Relaxed structures: amorphous SiO2/HfO2 with an oxide layer of 50% Eu and 50% Lu

Each slab has the added oxide between SiO2 below and HfO2 above. Learned potentials melted, quenched and relaxed it. DFT then relaxed only its middle, for up to 12 steps.

A slab (Eu4Hf24Lu4O108Si24), relaxed in r2SCAN:
164
Lattice="10.5 0 0 0 10.5 0 0 0 29" pbc="T T F"
O 4.016 4.548 5.17
O 9.2 5.596 5.242
O 1.372 5.433 5.29
O 3.246 7.139 5.35
O 5.059 8.904 5.251
O 6.581 5.103 5.376
O 7.426 7.683 5.416
O 5.934 2.507 5.534
O 7.062 10.428 5.488
O 8.515 2.015 5.637
O 2.529 9.743 5.628
O 0.161 3.307 5.81
Si 5.436 4.038 5.842
Si 2.9 5.617 5.758
Si 7.759 6.128 5.825
O 0.315 0.647 5.94
Si 3.629 8.592 5.922
Si 6.535 8.962 5.917
Si 0.003 4.905 5.963
Si 7.073 1.446 6.068
Si 9.963 1.967 6.34
Si 1.467 10.311 6.713
O 2.956 5.472 7.383
O 7.894 6.068 7.436
O 0.84 8.974 7.432
O 5.168 4.098 7.457
O 10.377 5.223 7.562
O 3.792 8.636 7.558
O 6.391 8.9 7.556
O 7.075 1.338 7.686
O 2.117 0.875 7.787
O 5.305 6.587 7.917
O 9.82 1.981 7.96
Si 4.356 5.309 8.181
O 4.625 1.343 8.266
Si 5.158 8.145 8.299
O 9.072 10.03 8.348
Si 9.157 5.873 8.415
Si 8.617 1.046 8.588
O 9.615 7.434 8.644
Si 10.219 8.872 8.619
Si 3.179 1.566 8.738
Si 6.062 1.45 9.31
O 4.084 4.91 9.711
O 8.867 5.277 9.842
O 7.826 1.392 9.921
O 4.963 8.183 9.871
O 3.036 2.53 9.981
O 5.71 2.885 9.97
O 0.462 9.253 9.969
O 5.694 0.152 10.116
Si 4.354 3.556 10.582
O 2.706 8.566 11.139
O 7.865 8.291 11.227
Si 4.274 8.146 11.348
Si 1.141 8.857 11.383
Eu 8.813 6.483 11.72
Eu 7.009 10.104 11.759
O 4.484 3.774 12.142
O 4.45 6.749 12.075
O 0.391 7.662 12.178
O 0.904 10.28 12.175
O 4.968 9.279 12.301
O 7.6 4.635 12.744
O 2.905 1.461 13.143
Si 1.66 0.509 13.416
Lu 5.352 5.48 13.439
O 7.359 1.651 13.468
Si 7.602 3.358 13.771
O 8.661 7.546 13.939
Lu 4.155 2.752 14.249
O 1.08 3.887 14.187
O 0.453 1.244 14.261
O 2.244 9.69 14.288
O 5.972 7.466 14.383
Lu 4.503 9.191 14.382
O 9.038 3.207 14.534
Eu 0.262 8.04 14.514
O 7.246 9.747 14.454
O 6.206 3.624 14.557
O 5.178 0.7 14.68
O 3.799 4.906 14.681
Si 6.79 0.831 14.836
Si 0.099 2.783 14.793
Si 7.414 8.08 14.809
Eu 2.043 4.783 15.959
O 0.55 6.592 16.1
O 7.249 1.444 16.244
O 3.552 2.48 16.251
O 3.803 8.77 16.329
O 0.49 9.225 16.342
O 0.45 2.767 16.384
O 7.741 7.888 16.353
Lu 2.247 10.296 16.422
Hf 0.658 7.735 17.782
O 2.474 6.539 17.879
O 2.055 1.234 18.045
Hf 7.583 2.437 17.979
O 5.675 6.56 18.028
O 5.729 3.527 18.096
O 9.154 3.766 18.102
O 5.759 9.139 18.143
O 9.278 1.167 18.21
Hf 3.815 2.64 18.194
O 2.177 3.886 18.154
O 2.213 9.081 18.228
Hf 4.053 7.826 18.265
Hf 7.346 7.876 18.277
Hf 0.375 2.451 18.415
O 9.313 8.562 18.369
O 0.323 6.221 19.238
O 7.005 1.196 19.338
O 4.096 1.023 19.393
O 7.681 6.262 19.442
Hf 5.745 5.081 19.521
Hf 2.265 5.297 19.602
Hf 9.397 10.174 19.633
Hf 9.223 5.002 19.678
Hf 5.695 10.335 19.725
Hf 2.201 10.437 19.708
O 4.013 6.316 19.839
O 0.502 1.04 19.96
O 3.958 3.823 20.015
O 0.466 3.774 20.096
O 7.463 3.824 20.107
O 3.973 9.034 20.094
O 7.5 9.134 20.092
O 0.56 9.063 20.151
O 2.246 4.977 21.741
O 5.748 4.978 21.741
O 9.246 4.977 21.74
O 2.245 10.229 21.753
O 5.748 10.228 21.751
O 9.245 10.229 21.756
O 2.247 2.448 21.94
O 5.744 2.449 21.941
O 9.245 2.45 21.942
O 2.246 7.703 21.945
O 5.745 7.702 21.945
O 9.246 7.702 21.946
Hf 0.496 3.563 22.222
Hf 3.995 3.562 22.225
Hf 7.494 3.564 22.223
Hf 0.496 8.816 22.238
Hf 3.997 8.815 22.235
Hf 7.496 8.816 22.236
Hf 2.246 0.979 23.335
Hf 5.745 0.977 23.334
Hf 9.244 0.981 23.337
Hf 2.245 6.224 23.327
Hf 5.745 6.225 23.327
Hf 9.245 6.223 23.328
O 0.495 4.929 23.697
O 3.997 4.928 23.698
O 7.498 4.93 23.697
O 0.497 10.183 23.712
O 4 10.181 23.709
O 7.494 10.182 23.712
O 0.496 2.125 23.752
O 3.994 2.123 23.756
O 7.493 2.125 23.753
O 0.496 7.369 23.756
O 3.994 7.369 23.757
O 7.493 7.369 23.756

A slab (Eu4Hf24Lu4O108Si24), relaxed in r2SCAN:
164
Lattice="10.5 0 0 0 10.5 0 0 0 29" pbc="T T F"
O 6.726 3.791 5.014
O 4.233 2.712 5.084
O 1.91 1.123 5.473
O 9.252 4.657 5.51
Si 5.255 3.833 5.699
O 4.84 5.424 5.678
O 0.233 6.815 5.827
O 0.331 9.541 5.849
Si 3.357 1.663 6
Si 7.985 3.82 6.042
O 4.16 0.255 6.228
O 8.543 8.26 6.302
O 8.288 2.269 6.36
Si 10.364 5.351 6.465
Si 10.164 8.204 6.462
Si 1.011 0.326 6.575
O 1.026 4.237 6.608
O 6.202 9.382 6.702
O 4.175 7.852 6.834
Si 4.406 6.244 7.043
Si 4.647 9.438 7.081
O 10.489 1.35 7.28
O 2.946 2.609 7.281
O 5.408 3.419 7.295
O 7.623 4.59 7.432
O 3.037 5.492 7.434
Si 7.622 9.087 7.355
Si 8.918 1.454 7.598
Si 2.288 4.052 7.609
O 8.337 10.475 7.692
O 1.908 10.267 7.799
O 9.9 5.67 7.997
O 10.433 8.205 8.076
Si 6.268 4.406 8.285
O 5.475 5.844 8.252
O 4.267 9.809 8.622
O 7.386 8.302 8.741
O 8.599 2.178 8.996
Si 10.288 6.881 9.003
Si 2.858 10.443 9.098
O 1.998 3.909 9.313
O 3.23 1.469 9.559
O 1.244 6.529 9.598
O 6.566 3.805 9.752
O 9.236 7.139 10.211
Si 7.702 7.839 10.245
Si 8.085 3.034 10.303
O 2.018 9.768 10.294
Si 2.297 2.512 10.373
Si 2.027 5.425 10.483
O 0.909 1.68 10.632
O 3.572 5.695 10.621
O 9.02 4.246 10.721
O 6.796 6.722 10.912
O 7.79 9.168 11.148
Si 1.1 0.175 11.314
O 7.611 2.131 11.53
Eu 5.486 5.144 11.519
O 10.202 9.961 11.568
O 2.919 3.151 11.675
O 1.089 5.071 11.728
Si 8.882 9.385 12.328
Eu 9.343 5.713 12.381
O 1.979 0.378 12.625
O 9.161 7.947 13.074
O 7.45 4.719 13.18
Lu 1.629 3.675 13.398
O 3.268 8.167 13.443
O 4.714 5.722 13.544
O 8.394 10.313 13.543
Eu 7.993 2.138 13.684
O 10.459 2.42 13.883
O 0.267 5.297 14.241
Hf 2.757 9.948 14.16
Si 3.865 6.923 14.314
O 4.481 0.228 14.602
O 2.888 2.752 14.759
O 6.074 2.934 14.795
Lu 6.376 5.086 14.861
O 2.61 6.116 14.992
O 0.953 0.233 15.2
Lu 8.742 8.626 15.177
Si 0.093 1.665 15.348
Si 1.013 6.111 15.44
O 5.002 7.436 15.354
Hf 4.481 2.084 15.59
O 7.854 6.739 15.559
O 0.424 7.635 15.616
O 9.041 1.277 15.675
O 2.94 9.101 16.032
O 7.035 9.659 16.052
O 8.247 4.286 16.316
Hf 5.08 9.274 16.309
O 0.498 2.712 16.537
O 1.059 5.168 16.803
Si 8.046 5.83 16.89
Hf 1.145 9.298 16.87
O 4.618 0.687 17.154
O 4.242 3.258 17.256
O 9.544 9.23 17.274
Lu 8.14 0.456 17.378
Hf 9.801 3.949 17.746
O 6.613 5.773 17.682
O 1.327 0.482 17.871
Hf 2.459 4.025 17.911
O 9.299 5.995 17.863
O 5.242 8.669 18.116
O 6.738 1.829 18.251
O 1.243 8.369 18.567
O 9.357 1.991 18.692
Hf 4.718 1.808 18.847
O 3.092 5.503 18.83
O 0.746 3.691 19.127
O 2.811 2.3 19.187
Hf 0.872 1.554 19.349
Hf 9.702 8.653 19.349
O 7.975 10.023 19.337
O 8.27 4.16 19.544
Hf 6.927 5.756 19.644
O 7.907 7.481 19.62
Hf 6.325 8.918 19.695
Hf 7.592 2.355 19.898
Eu 2.303 7.102 19.973
O 5.283 0.201 20.133
O 5.694 3.338 20.076
O 5.403 7.04 20.229
O 0.014 10.417 20.204
O 0.061 7.108 20.282
O 1.426 1.846 21.799
O 6.676 1.849 21.798
O 1.424 5.337 21.8
O 6.675 5.339 21.8
O 1.422 8.837 21.796
O 6.672 8.842 21.795
O 4.149 1.839 21.999
O 9.397 1.84 21.993
O 4.146 5.337 21.999
O 9.396 5.339 21.996
O 4.144 8.835 21.993
O 9.395 8.841 21.987
Hf 0.01 0.09 22.278
Hf 5.258 0.087 22.28
Hf 0.013 3.59 22.283
Hf 5.263 3.589 22.286
Hf 0.009 7.089 22.279
Hf 5.258 7.087 22.282
Hf 2.674 1.836 23.386
Hf 7.924 1.838 23.382
Hf 2.673 5.334 23.387
Hf 7.924 5.339 23.385
Hf 2.671 8.833 23.383
Hf 7.923 8.839 23.378
O 1.376 0.091 23.752
O 3.816 0.081 23.805
O 6.627 0.093 23.752
O 9.069 0.087 23.803
O 1.379 3.589 23.761
O 3.822 3.585 23.812
O 6.63 3.592 23.762
O 9.072 3.588 23.806
O 1.376 7.086 23.755
O 3.817 7.086 23.81
O 6.628 7.094 23.753
O 9.069 7.092 23.804

A slab (Eu4Hf24Lu4O108Si24), relaxed in r2SCAN:
164
Lattice="10.5 0 0 0 10.5 0 0 0 30" pbc="T T F"
O 2.177 1.953 5.381
O 4.917 3.121 5.643
O 10.025 1.533 5.799
O 7.594 2.522 5.896
O 1.139 9.95 5.901
O 7.888 10.375 6.028
Si 1.027 1.058 6.16
Si 3.613 2.255 6.154
O 4.228 0.771 6.328
Si 8.544 1.323 6.444
O 7.317 7.693 6.426
Si 6.32 3.353 6.48
O 6.665 4.953 6.488
O 0.892 7.412 6.64
O 9.104 5.886 6.761
O 3.289 8.769 6.779
Si 1.653 8.799 6.949
O 0.946 4.78 6.982
Si 7.343 9.203 7.029
Si 7.544 6.204 7.068
Si 0.102 6.146 7.29
Si 4.272 9.977 7.298
O 5.803 9.532 7.42
O 3.107 3.1 7.454
O 1.308 1.248 7.765
O 6.145 2.661 7.959
Si 2.081 4.221 7.99
O 8.712 1.345 8.089
O 3.034 5.487 8.345
O 8.376 9.32 8.309
O 1.35 9.315 8.49
O 7.179 6.339 8.647
O 3.615 0.023 8.683
Si 2.012 0.276 8.877
O 10.498 6.438 8.87
Si 8.544 0.18 9.213
O 5.244 4.649 9.339
Si 5.756 3.132 9.439
O 1.177 4.058 9.383
Si 3.904 5.485 9.732
O 4.556 2.25 9.904
Si 6.336 6.815 9.921
O 4.701 6.902 9.915
Si 0.219 5.285 10.026
O 9.906 0.307 10.096
O 6.579 8.372 10.2
O 7.429 0.231 10.385
O 7.067 3.236 10.421
O 9.275 4.615 10.403
O 1.851 0.561 10.491
O 6.923 5.813 11.134
Si 7.911 4.406 11.192
O 3.372 5.008 11.179
O 0.766 6.068 11.279
Si 6.768 9.527 11.291
Si 0.395 0.486 11.356
Eu 4.023 1.191 11.617
O 5.635 10.315 12.108
O 0.374 1.743 12.339
O 7.592 8.677 12.422
O 0.163 9.711 12.37
O 5.139 2.849 12.738
Eu 5.253 5.05 12.654
O 7.919 4.058 12.776
Eu 1.862 5.654 13.024
O 3.839 6.627 13.401
O 2.833 1.09 13.457
O 0.346 4.099 13.565
Eu 6.825 1.919 13.68
O 8.469 0.114 13.876
Si 10.061 9.894 13.886
Si 7.825 9.02 13.984
Hf 1.12 2.32 14.172
O 9.341 8.477 14.368
O 2.667 3.832 14.557
O 6.197 5.749 14.605
O 0.55 0.173 14.844
Si 3.602 0.655 14.84
Lu 9.216 4.551 14.78
O 6.565 8.801 14.931
O 5.198 0.937 14.977
Lu 4.719 7.383 15.081
O 3.485 9.557 15.267
O 9.998 2.592 15.387
O 7.422 3.144 15.418
O 0.02 6.068 15.642
O 2.473 1.474 15.787
Si 3.269 4.184 16.014
O 4.033 5.617 16.025
Hf 6.148 4.597 16.205
O 1.14 8.45 16.487
O 4.55 3.281 16.592
Lu 5.692 9.914 16.676
O 7.907 5.304 16.824
Si 0.267 7.122 16.837
Hf 1.783 10.288 16.775
Hf 8.945 1.988 16.972
O 7.527 0.464 17.152
O 2.276 4.126 17.293
O 5.302 7.779 17.27
O 3.837 0.206 17.497
O 10.467 0.635 17.51
O 9.445 7.563 17.71
O 9.703 3.641 17.871
O 1.243 6.422 18.026
O 7.334 2.775 18.136
O 5.755 5.049 18.312
Lu 4.062 3.606 18.738
Hf 0.832 4.368 18.714
Hf 7.917 4.641 18.66
O 1.867 10.1 18.89
O 5.834 9.817 19.003
Hf 7.151 0.859 19.138
Hf 5.335 7.035 19.095
O 2.085 2.817 19.393
Hf 3.915 10.385 19.4
Hf 10.395 10.46 19.442
O 9.093 1.617 19.545
O 5.292 1.895 19.534
O 8.536 9.582 19.527
O 9.513 5.481 19.628
Hf 9.009 7.592 19.628
Hf 2.021 7.324 19.746
O 3.766 8.368 19.669
O 7.202 6.515 19.846
O 3.85 5.862 19.883
O 0.328 8.388 20.057
O 1.383 5.486 20.257
O 7.329 3.696 20.795
O 0.239 3.471 21.049
O 3.877 3.531 21.068
O 0.401 0.927 21.179
O 3.616 0.93 21.179
O 7.23 1.169 21.266
Hf 2.053 2.616 21.435
Hf 9.039 2.554 21.442
Hf 5.603 2.599 21.496
O 2.042 7 21.812
O 5.543 6.999 21.807
O 9.056 6.996 21.811
Hf 0.313 5.462 22.011
Hf 3.813 5.466 22.009
Hf 7.318 5.463 22.009
O 2.062 4.477 22.508
O 5.563 4.479 22.506
O 9.062 4.473 22.516
O 2.046 9.57 22.489
O 5.552 9.572 22.477
O 9.046 9.566 22.492
Hf 0.292 0.169 23.036
Hf 3.793 0.171 23.026
Hf 7.295 0.171 23.038
O 2.052 1.507 23.191
O 5.551 1.507 23.193
O 9.053 1.503 23.209
Hf 2.049 7.902 23.618
Hf 5.55 7.907 23.612
Hf 9.052 7.899 23.619
O 3.803 6.652 23.75
O 7.303 6.654 23.747
O 0.303 6.648 23.756
O 0.298 9.089 24.337
O 3.805 9.093 24.329
O 7.292 9.092 24.338

A slab (Eu4Hf24Lu4O108Si24), relaxed in r2SCAN:
164
Lattice="10.5 0 0 0 10.5 0 0 0 29" pbc="T T F"
O 4.544 0.043 5.247
O 7.251 0.693 5.163
O 0.292 7.362 5.194
O 1.915 9.595 5.319
O 9.718 9.804 5.279
O 3.735 7.748 5.388
O 5.562 2.706 5.637
O 0.119 4.393 5.612
Si 5.759 1.071 5.8
Si 0.486 8.895 5.764
Si 3.477 9.357 5.769
Si 8.717 0.44 5.895
O 9.642 1.796 5.894
O 4.323 5.068 5.894
Si 0.344 5.976 6.091
Si 3.5 6.407 6.351
Si 5.507 4.121 6.509
Si 10.071 3.192 6.606
O 6.832 5.11 6.641
O 1.92 6.02 6.568
O 9.479 6.137 7.02
O 5.866 0.78 7.397
O 8.721 3.647 7.371
O 0.529 8.757 7.398
O 3.595 9.379 7.398
O 8.28 10.356 7.367
Si 8.234 5.179 7.508
O 0.654 3.058 7.822
O 4.152 6.838 7.777
O 6.113 8.684 7.783
O 5.189 3.599 8.017
Si 6.819 10.139 8.05
Si 4.563 8.34 8.202
O 0.574 0.648 8.394
O 2.887 2.123 8.712
Si 0.458 9.596 8.77
Si 1.273 2.038 8.866
O 7.981 5.627 9.02
Si 4.211 2.988 9.145
O 9.574 9.325 9.608
O 4.435 8.671 9.743
O 7.074 10.186 9.653
O 1.577 9.091 9.857
O 5.124 1.979 10.015
O 3.651 4.195 10.103
O 9.017 1.228 10.372
O 0.791 2.461 10.382
Si 8.501 10.207 10.457
O 8.83 3.72 10.603
Si 8.257 5.24 10.572
Si 9.739 2.481 11.024
O 6.738 5.349 11.178
Si 4.56 8.887 11.313
O 9.308 6.095 11.392
Si 1.629 9.063 11.5
Si 5.108 1.611 11.58
Si 3.392 4.186 11.709
O 4.986 10.429 11.702
O 5.56 7.718 11.848
O 3.122 8.62 11.951
O 8.351 9.84 12.029
O 1.238 0.041 12.08
O 3.754 2.542 12.127
O 1.888 4.409 12.243
Si 5.779 6.133 12.184
O 0.681 8.037 12.331
O 6.416 1.926 12.394
O 4.407 5.278 12.368
O 10.025 2.373 12.63
Lu 0.219 5.957 12.864
Lu 1.658 2.068 12.983
Lu 6.729 0.161 13.502
O 6.506 6.162 13.645
Eu 10.112 9.748 13.577
O 9.044 7.44 14.064
O 9.517 4.764 14.338
Si 7.431 7.279 14.378
O 4.875 0.353 14.464
O 6.79 8.722 14.511
O 1.047 0.879 14.63
O 8.494 0.398 14.714
Lu 8.984 2.674 14.682
O 2.292 3.307 14.828
O 1.025 6.186 15.084
O 7.142 3.183 15.256
Hf 9.592 6.185 15.793
O 7.51 6.608 15.893
Hf 2.311 4.992 16.011
Si 4.598 10.455 15.979
Eu 6.087 4.762 16.056
O 3.946 8.947 16.136
Hf 1.747 1.862 16.228
O 4.008 5.949 16.218
O 10.241 2.606 16.413
Eu 7.823 9.445 16.526
O 3.613 1.09 16.725
O 9.899 8.033 16.73
O 5.949 0.104 16.906
O 2.076 3.589 17.439
Hf 3.614 7.67 17.574
O 9.444 5.619 17.711
O 1.882 6.098 17.819
O 8.782 0.404 17.877
O 1.149 0.897 17.922
O 5.583 3.872 17.999
Hf 9.862 2.076 18.296
Hf 0.275 7.325 18.418
O 1.964 8.55 18.393
Eu 4.851 1.555 18.685
O 5.161 6.952 18.68
O 4.387 9.354 18.711
O 8.209 3.089 18.766
O 7.454 8.575 18.786
Hf 1.953 4.466 19.393
O 0.141 3.55 19.469
Hf 8.842 4.758 19.5
Hf 5.092 5.018 19.523
Hf 1.555 10.22 19.47
O 3.643 3.45 19.603
O 10.297 8.828 19.599
Hf 8.636 9.972 19.605
Hf 5.728 8.715 19.799
O 6.721 0.278 20.02
O 3.205 0.708 20.034
O 10.287 0.805 20.05
O 7.002 5.637 20.042
O 10.474 6.044 20.02
O 3.301 5.934 20.067
O 1.643 4.636 21.656
O 5.143 4.634 21.654
O 8.64 4.637 21.657
O 1.645 9.887 21.653
O 5.141 9.883 21.654
O 8.64 9.886 21.651
O 1.643 1.913 21.849
O 5.142 1.91 21.849
O 8.642 1.913 21.848
O 1.641 7.162 21.847
O 5.142 7.159 21.848
O 8.641 7.161 21.848
Hf 3.391 0.796 22.14
Hf 6.891 0.796 22.139
Hf 10.392 0.799 22.135
Hf 3.391 6.045 22.137
Hf 6.891 6.045 22.139
Hf 10.391 6.047 22.14
Hf 1.643 3.382 23.239
Hf 5.143 3.381 23.237
Hf 8.642 3.381 23.239
Hf 1.643 8.632 23.235
Hf 5.142 8.629 23.238
Hf 8.642 8.632 23.235
O 3.393 4.673 23.61
O 6.889 4.672 23.611
O 10.392 4.675 23.612
O 3.391 9.922 23.611
O 6.892 9.923 23.61
O 10.391 9.925 23.605
O 3.392 2.232 23.666
O 6.893 2.232 23.665
O 10.392 2.234 23.663
O 3.391 7.481 23.662
O 6.892 7.482 23.664
O 10.392 7.485 23.663

A slab (Eu4Hf24Lu4O108Si24), relaxed in r2SCAN:
164
Lattice="10.5 0 0 0 10.5 0 0 0 29" pbc="T T F"
O 6.674 5.241 5.221
O 9.338 4.465 5.361
O 8.583 6.984 5.45
O 5.724 2.921 5.465
O 5.652 0.36 5.594
O 0.932 2.723 5.737
O 3.814 4.537 5.676
O 0.122 8.522 5.692
O 7.84 9.416 5.688
O 5.369 8.294 5.841
O 1.144 0.239 5.935
Si 5.435 4.437 5.919
Si 8.158 5.497 5.85
O 3.397 1.702 6.028
O 3.029 6.829 6.057
Si 9.041 8.372 6.106
Si 5.002 1.686 6.211
Si 0.051 3.935 6.315
Si 6.322 9.556 6.254
Si 1.845 1.586 6.438
O 1.177 5.092 6.537
Si 1.333 9.261 6.539
Si 2.759 5.348 6.638
O 2.973 9.179 6.582
Si 4.019 7.942 6.673
O 5.596 4.886 7.481
O 8.157 5.403 7.478
O 9.838 3.473 7.71
O 8.956 8.503 7.728
O 5.412 1.902 7.756
O 6.14 9.698 7.872
O 1.737 1.59 8.057
O 4.577 7.365 8.109
O 0.969 8.95 8.096
O 3.217 5.222 8.221
Si 8.679 4.283 8.528
Si 4.744 5.787 8.534
Si 9.995 9.21 8.741
O 9.903 0.354 8.79
O 7.448 3.324 8.986
Si 6.198 2.286 9.13
Si 0.82 1.107 9.335
Si 6.127 9.931 9.467
O 6.804 0.885 9.724
O 9.146 5.132 9.793
O 4.555 10.03 9.926
O 5.316 5.681 9.988
O 5.102 2.869 10.123
O 1.904 0.163 10.218
O 7.021 8.802 10.235
O 0.353 2.362 10.287
O 9.671 8.754 10.255
Si 3.28 10.065 10.943
Si 8.335 8.514 11.19
Si 8.604 5.377 11.284
Si 5.604 5.542 11.569
O 8.589 6.943 11.624
O 3.267 8.576 11.618
Eu 3.71 2.757 11.655
O 7.107 4.894 11.702
Si 0.222 3.03 11.79
O 1.689 3.669 12.091
O 9.711 4.444 12.094
O 5.526 7.058 12.122
O 3.55 0.599 12.186
O 4.474 4.7 12.329
O 8.153 9.337 12.557
Si 4.304 7.943 12.744
O 10.148 2.021 12.854
O 5.101 9.103 13.534
Eu 2.615 4.893 13.85
O 3.414 7.055 13.754
O 3.868 2.727 14.24
Hf 7.06 9.695 14.221
Lu 4.068 0.425 14.286
O 6.03 0.791 14.39
Eu 9.718 4.564 14.499
Lu 10.033 1.342 14.843
O 0.89 10.279 14.811
O 8.449 2.987 15.029
O 0.978 3.263 15.054
O 1.323 6.098 15.286
O 8.394 0.12 15.459
O 4.119 5.053 15.524
O 8.923 6.307 15.525
O 3.234 9.399 15.554
Si 4.385 3.429 15.663
Lu 3.264 7.293 15.893
O 7.007 8.524 15.861
Si 1.727 9.846 16.093
O 5.868 3.12 16.151
Hf 0.02 6.676 16.708
Hf 7.686 2.732 16.813
O 1.339 8.385 16.823
O 3.35 3.023 16.855
Lu 7.19 6.654 16.901
O 2.016 0.687 16.985
O 9.894 2.122 17.056
Hf 1.302 3.091 17.063
O 10.43 4.706 17.269
O 4.826 7.324 17.27
Hf 8.1 9.643 17.271
O 7.809 4.596 17.46
O 10.056 10.093 17.614
O 8.952 7.788 17.675
O 4.667 0.842 17.812
O 7.741 1.049 18.089
O 2.068 4.455 18.481
O 0.743 6.732 18.718
O 6.567 9.332 18.677
Eu 4.226 4.372 18.769
Hf 2.868 0.815 18.872
O 1.196 2.123 18.936
Hf 9.94 1.168 18.961
O 6.446 6.234 18.991
O 6.366 2.967 19.07
Hf 0.124 8.639 19.103
Hf 5.904 0.848 19.21
Hf 5.107 7.895 19.182
Hf 0.297 4.867 19.31
O 1.463 9.963 19.44
Hf 7.485 4.589 19.453
O 9.172 3.07 19.663
O 4.151 9.781 19.725
O 3.822 2.434 19.762
O 9.069 5.895 19.775
O 3.882 6.391 19.759
O 9.157 9.849 19.81
O 5.262 1.004 21.347
O 0.007 4.521 21.349
O 5.256 4.507 21.343
O 0.013 1.013 21.352
O 0.015 8.027 21.359
O 5.263 8.003 21.35
O 2.732 1.011 21.544
O 7.982 1.011 21.548
O 2.727 4.51 21.535
O 7.979 4.517 21.542
O 2.733 8.013 21.547
O 7.985 8.015 21.554
Hf 3.843 2.761 21.824
Hf 9.092 2.766 21.829
Hf 3.847 6.26 21.826
Hf 9.097 6.266 21.838
Hf 3.848 9.761 21.831
Hf 9.101 9.766 21.843
Hf 1.259 1.014 22.937
Hf 6.508 1.009 22.935
Hf 1.259 4.514 22.932
Hf 6.505 4.51 22.93
Hf 1.265 8.015 22.942
Hf 6.51 8.008 22.939
O 5.208 2.761 23.301
O 10.459 2.773 23.303
O 5.212 6.253 23.304
O 10.466 6.27 23.312
O 5.213 9.757 23.308
O 10.464 9.773 23.323
O 2.402 2.765 23.354
O 7.65 2.762 23.354
O 2.409 6.26 23.353
O 7.655 6.258 23.363
O 2.408 9.766 23.359
O 7.654 9.762 23.365

A slab (Eu4Hf24Lu4O108Si24), relaxed in r2SCAN:
164
Lattice="10.5 0 0 0 10.5 0 0 0 29" pbc="T T F"
O 9.456 5.36 5.327
O 6.75 5.894 5.348
O 4.896 7.964 5.323
O 4.37 0.25 5.623
O 0.571 7.324 5.623
O 1.628 4.806 5.709
O 2.514 9.02 5.724
O 4.18 5.397 5.781
Si 5.356 6.507 5.942
Si 4.083 9.208 6.047
O 6.089 2.103 6.09
O 3.513 2.834 6.068
Si 0.357 5.767 6.062
O 0.042 10.028 6.077
Si 8.049 5.33 6.154
Si 1.043 8.726 6.284
Si 4.574 1.642 6.441
Si 3.06 4.377 6.382
O 7.927 3.803 6.662
O 8.487 1.21 6.859
Si 7.349 2.369 7.071
Si 9.803 0.37 7.281
O 8.207 6.273 7.474
O 5.62 6.753 7.524
O 4.476 9.098 7.628
O 0.142 5.611 7.683
O 1.114 8.47 7.876
O 4.504 1.344 8.046
O 0.369 1.413 7.986
O 2.906 4.525 8.005
O 9.441 9.755 8.41
Si 4.758 7.742 8.462
O 6.78 2.412 8.607
Si 9.351 6.058 8.588
O 3.315 7.041 8.628
Si 0.017 8.71 9.034
Si 2.895 5.582 9.242
Si 5.44 1.792 9.291
O 9.71 7.422 9.378
Si 0.396 1.156 9.632
O 8.796 5.216 9.839
O 5.518 7.93 9.85
O 0.763 9.964 10.033
O 1.526 5.469 10.13
O 5.673 0.461 10.171
O 9.459 1.483 10.248
O 4.692 2.806 10.272
O 4.038 5.236 10.343
O 1.583 1.807 10.491
O 1.538 7.835 10.672
O 3.413 9.802 10.931
O 7.808 7.497 11.076
Si 8.666 6.096 11.23
Si 4.19 3.938 11.293
Si 6.238 7.836 11.294
Si 1.917 9.295 11.251
Si 4.853 10.39 11.449
Si 1.22 6.398 11.479
Si 9.096 2.056 11.772
O 10.127 6.38 11.817
O 7.613 2.571 11.949
Si 1.446 2.506 12.003
O 10.409 3.09 12.013
O 2.801 3.45 12.018
O 5.886 9.248 12.011
O 7.831 5.213 12.264
O 5.666 6.722 12.303
O 5.264 4.234 12.463
O 4.743 0.927 12.671
O 1.477 9.411 12.734
O 9.146 0.808 12.812
O 2.014 6.182 12.815
Si 6.352 5.367 12.901
O 1.601 1.564 13.286
Lu 6.728 1.375 13.521
Lu 0 10.283 13.958
Lu 3.53 2.118 14.283
O 6.682 5.491 14.47
O 9.163 8.629 14.57
O 5.63 2.594 14.679
O 3.226 4.076 15.053
Eu 1.962 5.938 15.088
O 6.679 10.411 15.07
Lu 8.448 6.692 15.352
O 9.762 0.509 15.736
O 3.493 0.851 15.881
Eu 5.202 4.406 15.862
O 10.411 6.391 15.924
Eu 4.8 9.363 15.93
O 3.491 7.223 15.97
Hf 8.261 9.679 16.045
O 6.872 7.911 16.132
O 8.294 5.777 17.543
O 8.905 8.324 17.531
O 1.706 2.892 17.583
O 5.098 2.939 17.646
O 8.246 2.963 17.638
Eu 10.276 1.674 17.71
O 1.716 5.614 17.712
O 1.658 0.306 17.837
O 5.19 0.307 17.756
O 8.163 0.288 17.796
O 5.123 5.676 17.798
O 1.561 8.124 17.784
Hf 3.229 1.59 17.907
O 4.986 8.222 17.87
Hf 10.439 6.937 17.965
Hf 3.274 7.022 18.099
Hf 6.735 7.047 18.103
Hf 6.726 1.772 18.25
Hf 1.568 4.217 19.197
Hf 8.504 4.357 19.182
O 10.251 3.301 19.32
Hf 1.533 9.531 19.334
Hf 4.991 4.307 19.364
Hf 8.684 9.545 19.371
Hf 5.044 9.614 19.392
O 3.325 3.16 19.453
O 6.905 8.502 19.451
O 6.747 3.232 19.642
O 10.229 5.742 19.594
O 10.321 8.383 19.569
O 3.284 8.46 19.586
O 10.228 0.432 19.705
O 3.401 0.496 19.714
O 3.35 5.713 19.74
O 6.825 5.769 19.746
O 6.721 0.525 19.846
O 1.545 4.587 21.408
O 5.052 4.587 21.41
O 8.546 4.584 21.411
O 1.545 9.836 21.407
O 5.055 9.836 21.409
O 8.546 9.835 21.412
O 1.545 1.86 21.6
O 5.048 1.861 21.602
O 8.544 1.859 21.608
O 1.547 7.111 21.6
O 5.05 7.111 21.603
O 8.548 7.11 21.605
Hf 3.297 0.747 21.891
Hf 6.796 0.744 21.897
Hf 10.295 0.745 21.894
Hf 3.298 5.997 21.891
Hf 6.798 5.994 21.895
Hf 10.296 5.996 21.893
Hf 1.546 3.331 22.989
Hf 5.047 3.331 22.992
Hf 8.546 3.33 22.995
Hf 1.549 8.581 22.99
Hf 5.051 8.581 22.992
Hf 8.549 8.58 22.994
O 3.295 2.183 23.415
O 6.794 2.18 23.422
O 10.297 2.182 23.419
O 3.296 4.623 23.361
O 6.796 4.621 23.368
O 10.295 4.623 23.366
O 3.298 7.433 23.417
O 6.798 7.43 23.421
O 10.3 7.432 23.418
O 3.298 9.873 23.36
O 6.797 9.871 23.37
O 10.297 9.873 23.367
